Relaxed point defects in Sc2C (P-3m1)

Each is one defect in a periodic cell, named by the atoms that it adds and removes. Nearby atoms may have rearranged, and its site needn't be the most stable one. Unless it was free, the lattice is the bulk crystal's, which may come from another functional.

Nb in place of one Sc atom (C18NbSc35, net moment 0.9 μB), relaxed in r2SCAN:
54
Lattice="5.0069 -8.6723 0 -10.0139 0 0 -15.0208 8.6723 -11.2229" pbc="T T T"
C -16.675 -0.001 -11.218
C -13.353 -0.001 -11.218
C -20.021 0.106 -11.168
C -21.601 2.843 -11.168
C -18.44 2.844 -11.169
C -15.014 2.893 -11.201
C -20.021 5.794 -11.218
C -16.684 5.786 -11.201
C -13.343 5.786 -11.201
Nb -20.021 1.931 -10.141
Sc -18.337 -0.942 -9.976
Sc -11.691 -0.942 -9.976
Sc -16.691 1.909 -9.976
Sc -13.337 1.909 -9.976
Sc -21.667 4.826 -9.976
Sc -18.374 4.826 -9.976
Sc -15.014 4.822 -9.968
Sc -20.021 7.712 -9.993
Sc -11.672 0.97 -6.865
Sc -8.351 0.97 -6.865
Sc -10.012 3.846 -6.865
Sc -13.347 -1.927 -6.838
Sc -10.012 -1.931 -6.833
Sc -6.676 -1.927 -6.838
Sc -15.018 0.968 -6.838
Sc -16.682 3.859 -6.833
Sc -13.354 3.859 -6.833
C -11.679 -2.89 -5.598
C -8.344 -2.89 -5.598
C -5.005 -2.892 -5.617
C -13.348 0.002 -5.617
C -10.012 0.005 -5.628
C -6.676 0.002 -5.617
C -15.019 2.894 -5.598
C -11.678 2.89 -5.628
C -8.346 2.89 -5.628
Sc -10.011 -3.853 -4.372
Sc -6.668 -3.859 -4.388
Sc -3.342 -3.858 -4.388
Sc -11.679 -0.954 -4.388
Sc -8.344 -0.954 -4.388
Sc -5.005 -0.962 -4.394
Sc -13.342 1.926 -4.388
Sc -10.012 1.929 -4.398
Sc -6.681 1.926 -4.388
Sc -5 -4.772 -1.273
Sc -8.301 0.947 -1.273
Sc -1.699 0.946 -1.273
Sc 0.007 -7.688 -1.22
Sc -1.664 -4.815 -1.2
Sc 1.677 -4.815 -1.2
Sc -6.684 -1.932 -1.22
Sc -3.316 -1.932 -1.22
Sc 0.007 -1.922 -1.2
